Relaxed crystal structures

ThNi2 (Cmmm), no spin, relaxed in r2SCAN:
{"group": "Cmmm", "cell": {"a": 4.24, "b": 6.798, "c": 3.772}, "sites": [["Th", "2a", 0, 0, 0], ["Ni", "4j", 0, 0.3268, 0.5]]}

ThNi2 (P6/mmm), relaxed in PBEsol:
{"group": "P6/mmm", "cell": {"a": 4.052, "c": 3.716}, "sites": [["Th", "1a", 0, 0, 0], ["Ni", "2d", "1/3", "2/3", 0.5]]}
